Relaxed surfaces of Sr2TaO4 (I4/mmm)

Miller indices refer to the conventional cell with roughly a = 4.1 Å, c = 12.7 Å. A slab's termination, or an adsorbate's site, needn't be the most stable one. Unless it was free, the lattice is the bulk crystal's, which may come from another functional.

A (001) slab (16 O, 8 Sr and 4 Ta atoms), relaxed in RPBE:
28
Lattice="4.0751 0 0 0 8.1503 0 0 0 26.0206" pbc="T T F"
Sr 0.144 2.035 6.927
Sr 2.182 6.097 7.839
O 0.144 4.377 7.886
O 0.144 7.825 7.871
O 0.144 2.03 9.644
Ta 0.144 4.063 9.816
Ta 0.144 8.148 9.799
O 2.182 4.122 9.925
O 2.182 8.092 9.901
O 0.144 6.104 10.081
Sr 2.182 2.004 11.632
Sr 2.182 6.145 11.677
O 0.144 0.137 11.854
O 0.144 3.906 11.876
O 2.182 6.267 14.143
O 2.182 1.886 14.165
Sr 0.144 4.027 14.342
Sr 0.144 0.019 14.388
O 2.182 4.069 15.938
O 0.144 2.08 16.119
O 0.144 6.051 16.095
Ta 2.182 2.024 16.221
Ta 2.182 6.109 16.203
O 2.182 8.142 16.375
O 2.182 2.348 18.148
O 2.182 5.795 18.133
Sr 0.144 4.076 18.18
Sr 2.182 8.138 19.092

A (001) slab with H added as an adsorbate (1 H, 32 O, 16 Sr and 8 Ta atoms), relaxed in RPBE with the first 36 atoms held:
57
Lattice="8.1503 0 0 0 8.1503 0 0 0 26.0206" pbc="T T F"
Sr 0.144 2.035 5.677
Sr 4.219 2.035 5.677
O 0.144 4.377 6.636
O 4.219 4.377 6.636
Sr 2.182 6.097 6.589
Sr 6.257 6.097 6.589
O 0.144 7.825 6.621
O 4.219 7.825 6.621
O 0.144 2.03 8.394
O 4.219 2.03 8.394
Ta 0.144 8.148 8.549
Ta 4.219 8.148 8.549
Ta 0.144 4.063 8.566
Ta 4.219 4.063 8.566
O 2.182 4.122 8.675
O 6.257 4.122 8.675
O 2.182 8.092 8.651
O 6.257 8.092 8.651
O 0.144 6.104 8.831
O 4.219 6.104 8.831
Sr 2.182 2.004 10.382
Sr 6.257 2.004 10.382
Sr 2.182 6.145 10.427
Sr 6.257 6.145 10.427
O 0.144 0.137 10.604
O 4.219 0.137 10.604
O 0.144 3.906 10.626
O 4.219 3.906 10.626
O 2.182 1.886 12.915
O 6.257 1.886 12.915
O 2.182 6.266 12.893
O 6.257 6.266 12.893
Sr 0.144 0.019 13.138
Sr 4.219 0.019 13.138
Sr 0.144 4.027 13.092
Sr 4.219 4.027 13.092
O 2.187 4.068 14.673
O 6.251 4.068 14.673
O 4.219 6.055 14.841
O 0.144 2.075 14.882
O 4.219 2.078 14.859
O 0.144 6.058 14.859
Ta 2.179 2.027 14.977
Ta 6.259 2.027 14.977
Ta 2.179 6.107 14.958
Ta 6.26 6.106 14.958
O 2.181 8.142 15.129
O 6.258 8.142 15.13
O 2.216 2.36 16.893
O 6.223 2.36 16.893
Sr 4.219 4.08 16.918
O 2.211 5.778 16.876
O 6.228 5.779 16.876
Sr 0.144 4.079 17.098
Sr 2.162 8.139 17.883
Sr 6.278 8.138 17.883
H 4.22 8.088 18.917

A (001) slab with H added as an adsorbate (1 H, 32 O, 16 Sr and 8 Ta atoms), relaxed in RPBE with the first 36 atoms held:
57
Lattice="8.1503 0 0 0 8.1503 0 0 0 26.0206" pbc="T T F"
Sr 0.144 2.035 5.677
Sr 4.219 2.035 5.677
O 0.144 4.377 6.636
O 4.219 4.377 6.636
Sr 2.182 6.097 6.589
Sr 6.257 6.097 6.589
O 0.144 7.825 6.621
O 4.219 7.825 6.621
O 0.144 2.03 8.394
O 4.219 2.03 8.394
Ta 0.144 8.148 8.549
Ta 4.219 8.148 8.549
Ta 0.144 4.063 8.566
Ta 4.219 4.063 8.566
O 2.182 4.122 8.675
O 6.257 4.122 8.675
O 2.182 8.092 8.651
O 6.257 8.092 8.651
O 0.144 6.104 8.831
O 4.219 6.104 8.831
Sr 2.182 2.004 10.382
Sr 6.257 2.004 10.382
Sr 2.182 6.145 10.427
Sr 6.257 6.145 10.427
O 0.144 0.137 10.604
O 4.219 0.137 10.604
O 0.144 3.906 10.626
O 4.219 3.906 10.626
O 2.182 1.886 12.915
O 6.257 1.886 12.915
O 2.182 6.266 12.893
O 6.257 6.266 12.893
Sr 0.144 0.019 13.138
Sr 4.219 0.019 13.138
Sr 0.144 4.027 13.092
Sr 4.219 4.027 13.092
O 2.188 4.069 14.66
O 6.251 4.068 14.66
O 0.144 2.049 14.815
O 4.219 6.08 14.781
O 4.219 2.095 14.914
O 0.144 6.043 14.914
Ta 2.202 6.102 14.949
Ta 6.237 6.102 14.949
Ta 2.16 2.042 14.992
Ta 6.278 2.042 14.992
O 2.179 8.143 15.131
O 6.26 8.143 15.131
O 2.119 2.357 16.898
O 6.319 2.357 16.898
O 2.283 5.772 16.86
O 6.155 5.771 16.86
Sr 4.22 3.959 17.081
Sr 0.145 4.476 17.227
Sr 2.16 8.12 17.873
Sr 6.278 8.121 17.873
H 0.144 6.869 18.566
